Relaxed structures from a DFT study of GaMe3 adsorbed on fluorinated wurtzite ZnO(10-10), with 11.9 F per nm²

They can include metastable forms and reference structures, such as a clean host or a free molecule. Learned potentials proposed many of the starting structures, and made any amorphous part.

A slab (C3F32GaH9O48Zn64), relaxed in r2SCAN+rVV10 with the first 72 atoms held:
157
Lattice="12.9027 0 0 0 10.3924 0 0 0 34" pbc="T T F"
F 0.228 5.084 5
F 6.679 5.086 5.002
F 0.231 10.291 5
F 6.679 10.28 5.001
F 3.348 4.795 5.56
F 9.8 4.792 5.567
F 3.35 9.99 5.565
F 9.803 9.985 5.575
Zn 5.143 0.086 6.165
Zn 11.598 0.092 6.163
Zn 5.142 5.278 6.165
Zn 11.596 5.282 6.166
Zn 1.609 5.006 6.352
Zn 8.059 5.004 6.354
Zn 1.609 10.204 6.354
Zn 8.057 10.197 6.355
O 4.894 1.881 6.752
O 11.345 1.885 6.753
O 4.891 7.072 6.755
O 11.343 7.074 6.755
F 1.657 1.815 6.924
F 8.106 1.809 6.923
F 1.655 7.01 6.924
F 8.105 7.008 6.924
Zn 6.365 2.623 7.646
Zn 12.816 2.628 7.646
O 0.067 4.546 7.565
O 6.515 4.541 7.564
Zn 6.362 7.818 7.645
Zn 12.815 7.821 7.645
O 0.065 9.74 7.562
O 6.511 9.736 7.564
Zn 3.394 2.386 7.68
Zn 9.843 2.387 7.68
Zn 3.392 7.582 7.68
Zn 9.842 7.583 7.68
F 2.96 4.326 7.984
F 9.396 4.321 7.989
F 2.952 9.521 7.987
F 9.393 9.515 7.994
Zn 0.012 5.168 9.414
Zn 6.463 5.165 9.413
Zn 0.011 10.362 9.412
Zn 6.462 10.361 9.413
O 0.015 1.943 9.505
O 6.466 1.941 9.506
O 0.015 7.141 9.506
O 6.466 7.138 9.506
O 3.229 1.921 9.574
O 9.68 1.92 9.573
O 3.228 7.118 9.574
O 9.68 7.115 9.574
Zn 3.212 5.186 9.766
Zn 9.664 5.185 9.766
Zn 3.213 10.382 9.767
Zn 9.664 10.382 9.767
Zn 1.595 2.583 10.441
Zn 4.875 2.57 10.447
Zn 8.046 2.583 10.441
Zn 11.327 2.569 10.447
Zn 1.595 7.781 10.441
Zn 4.876 7.765 10.447
Zn 8.047 7.78 10.441
Zn 11.326 7.766 10.447
O 1.552 4.545 10.519
O 4.884 4.542 10.481
O 8.002 4.544 10.52
O 11.336 4.541 10.481
O 1.551 9.742 10.519
O 4.884 9.737 10.481
O 8.002 9.741 10.52
O 11.336 9.738 10.481
O 11.318 1.946 12.3
O 1.572 1.959 12.331
O 4.896 1.96 12.336
O 8.003 1.955 12.31
Zn 11.365 5.166 12.342
O 4.883 7.145 12.327
O 8.007 7.146 12.301
O 11.344 7.14 12.337
O 1.576 7.16 12.315
Zn 4.889 10.388 12.346
Zn 1.575 5.195 12.371
Zn 4.876 5.166 12.35
Zn 8.025 5.178 12.374
Zn 1.574 10.385 12.389
Zn 8.008 10.387 12.387
Zn 11.361 10.375 12.356
Zn 9.674 7.808 13.034
Zn 3.223 2.575 13.12
Zn 9.674 2.583 13.066
Zn 3.224 7.835 13.055
O 3.218 4.529 13.241
O 9.695 4.53 13.204
O 9.679 9.738 13.207
O 0.022 4.532 13.325
O 6.448 4.516 13.301
O 0.014 9.745 13.336
O 3.251 9.77 13.287
Zn 6.47 2.541 13.428
Zn 12.896 2.549 13.411
Zn 0.016 7.79 13.399
Zn 6.465 7.784 13.359
O 6.429 9.759 13.377
F 9.369 1.699 14.834
F 3.179 7.002 14.847
F 9.373 6.985 14.818
F 3.346 1.839 14.944
Zn 3.32 4.959 15.126
Zn 9.88 5.058 15.072
Zn 6.368 5.227 15.117
Zn 9.868 10.162 15.115
Zn 6.34 0.005 15.241
Zn 12.775 0.018 15.238
O 12.614 1.889 15.155
Zn 12.825 5.216 15.157
O 0.086 7.144 15.221
O 6.479 7.154 15.203
Zn 3.365 10.288 15.183
O 6.566 1.921 15.296
F 8.129 4.466 15.764
F 1.666 9.567 15.882
F 8.095 9.564 15.855
O 4.868 4.606 16.071
F 1.644 4.748 16.112
O 11.32 4.654 16.128
O 11.311 9.54 16.058
O 4.838 9.642 16.236
Zn 8.149 2.483 16.438
Zn 1.573 7.548 16.449
Zn 11.6 2.78 16.5
Zn 5.019 7.648 16.474
Zn 8 7.591 16.469
Zn 5.287 2.846 16.595
Zn 11.543 7.75 16.632
F 9.862 2.264 17.25
F 3.29 7.279 17.276
F 9.719 7.331 17.272
F 4.141 1.636 17.525
F 6.527 7.619 17.749
F 6.858 3.003 17.76
F 0.18 7.52 17.813
H 7.345 0.232 17.904
F 0.101 2.876 17.904
Zn 1.674 3.755 18.17
Ga 4.788 10.298 18.153
H 3.932 4.81 18.334
H 2.308 9.744 18.416
C 6.63 0.156 18.727
C 3.202 4.451 19.059
C 3.187 9.678 19.059
H 6.717 1.062 19.326
H 6.925 9.684 19.323
H 3.278 8.655 19.418
H 3.653 3.678 19.681
H 2.898 5.288 19.689
H 3.022 10.333 19.918

A slab (C3F32GaH9O48Zn64), relaxed in r2SCAN+rVV10 with the first 72 atoms held:
157
Lattice="12.9027 0 0 0 10.3924 0 0 0 34" pbc="T T F"
F 0.228 5.084 5
F 6.679 5.086 5.002
F 0.231 10.291 5
F 6.679 10.28 5.001
F 3.348 4.795 5.56
F 9.8 4.792 5.567
F 3.35 9.99 5.565
F 9.803 9.985 5.575
Zn 5.143 0.086 6.165
Zn 11.598 0.092 6.163
Zn 5.142 5.278 6.165
Zn 11.596 5.282 6.166
Zn 1.609 5.006 6.352
Zn 8.059 5.004 6.354
Zn 1.609 10.204 6.354
Zn 8.057 10.197 6.355
O 4.894 1.881 6.752
O 11.345 1.885 6.753
O 4.891 7.072 6.755
O 11.343 7.074 6.755
F 1.657 1.815 6.924
F 8.106 1.809 6.923
F 1.655 7.01 6.924
F 8.105 7.008 6.924
Zn 6.365 2.623 7.646
Zn 12.816 2.628 7.646
O 0.067 4.546 7.565
O 6.515 4.541 7.564
Zn 6.362 7.818 7.645
Zn 12.815 7.821 7.645
O 0.065 9.74 7.562
O 6.511 9.736 7.564
Zn 3.394 2.386 7.68
Zn 9.843 2.387 7.68
Zn 3.392 7.582 7.68
Zn 9.842 7.583 7.68
F 2.96 4.326 7.984
F 9.396 4.321 7.989
F 2.952 9.521 7.987
F 9.393 9.515 7.994
Zn 0.012 5.168 9.414
Zn 6.463 5.165 9.413
Zn 0.011 10.362 9.412
Zn 6.462 10.361 9.413
O 0.015 1.943 9.505
O 6.466 1.941 9.506
O 0.015 7.141 9.506
O 6.466 7.138 9.506
O 3.229 1.921 9.574
O 9.68 1.92 9.573
O 3.228 7.118 9.574
O 9.68 7.115 9.574
Zn 3.212 5.186 9.766
Zn 9.664 5.185 9.766
Zn 3.213 10.382 9.767
Zn 9.664 10.382 9.767
Zn 1.595 2.583 10.441
Zn 4.875 2.57 10.447
Zn 8.046 2.583 10.441
Zn 11.327 2.569 10.447
Zn 1.595 7.781 10.441
Zn 4.876 7.765 10.447
Zn 8.047 7.78 10.441
Zn 11.326 7.766 10.447
O 1.552 4.545 10.519
O 4.884 4.542 10.481
O 8.002 4.544 10.52
O 11.336 4.541 10.481
O 1.551 9.742 10.519
O 4.884 9.737 10.481
O 8.002 9.741 10.52
O 11.336 9.738 10.481
Zn 4.886 0 12.349
O 11.357 1.935 12.308
O 1.567 1.959 12.309
O 8.032 1.957 12.306
Zn 4.906 5.179 12.345
Zn 11.39 5.178 12.332
O 8.027 7.137 12.312
O 11.358 7.145 12.321
O 1.569 7.152 12.308
O 4.895 7.154 12.338
O 4.905 1.972 12.351
Zn 1.576 5.191 12.372
Zn 8.009 5.165 12.391
Zn 1.539 10.389 12.377
Zn 7.961 10.389 12.393
Zn 11.311 10.36 12.353
Zn 3.223 7.849 13.022
Zn 3.224 2.602 13.061
Zn 9.69 2.588 13.06
O 9.714 4.537 13.15
Zn 9.688 7.799 13.056
O 3.244 4.547 13.249
O 9.632 9.739 13.213
O 3.222 9.784 13.25
O 0.031 4.521 13.338
O 12.883 9.711 13.31
Zn 0.004 2.543 13.402
O 6.427 4.525 13.366
Zn 0.015 7.743 13.418
Zn 6.491 7.794 13.379
O 6.397 9.76 13.398
Zn 6.5 2.539 13.455
F 3.008 7.082 14.822
F 2.963 1.831 14.865
F 9.86 1.797 14.858
F 9.767 7.003 14.861
Zn 9.979 5.017 15.015
Zn 3.325 5.082 15.087
Zn 3.268 10.247 15.146
Zn 9.71 10.212 15.116
O 6.761 1.824 15.208
O 12.886 1.875 15.226
Zn 12.867 5.138 15.218
Zn 6.417 5.226 15.198
O 0.015 7.07 15.245
O 6.596 7.185 15.206
Zn 12.663 10.358 15.165
Zn 6.241 0.005 15.303
F 8.208 4.476 15.6
F 1.717 4.259 15.911
F 1.543 9.569 15.85
F 8.029 9.626 15.981
O 11.198 9.597 16.029
O 11.356 4.471 16.097
O 4.788 5.35 16.214
O 4.704 9.548 16.198
Zn 4.896 7.465 16.445
Zn 1.483 2.217 16.472
Zn 7.871 2.626 16.521
Zn 1.394 7.622 16.526
Zn 11.359 7.775 16.548
Zn 11.42 2.624 16.566
Zn 7.881 7.663 16.583
F 2.96 1.188 17.244
F 9.584 2.329 17.302
F 3.078 7.299 17.303
F 9.579 7.383 17.342
F 6.679 3.863 17.496
H 5.988 1.781 17.65
F 0.069 2.438 17.773
Zn 4.792 4.313 17.839
F 6.343 7.708 17.793
F 12.849 7.679 17.808
Ga 4.353 10.303 18.023
H 6.857 0.283 18.108
C 5.994 0.92 18.317
H 2.57 3.762 18.923
H 2.191 9.224 18.86
C 3.612 3.77 19.248
H 6.08 1.289 19.34
C 3.191 9.378 19.263
H 3.871 2.776 19.614
H 3.601 8.417 19.565
H 3.695 4.477 20.075
H 3.107 10.019 20.144
